Relaxed crystal structures

AuCd (Pm-3m), relaxed in PBEsol:
{"group": "Pm-3m", "cell": {"a": 3.317}, "sites": [["Au", "1a", 0, 0, 0], ["Cd", "1b", 0.5, 0.5, 0.5]]}

KAu (Pm-3m), relaxed in r2SCAN:
{"group": "Pm-3m", "cell": {"a": 3.925}, "sites": [["K", "1a", 0, 0, 0], ["Au", "1b", 0.5, 0.5, 0.5]]}
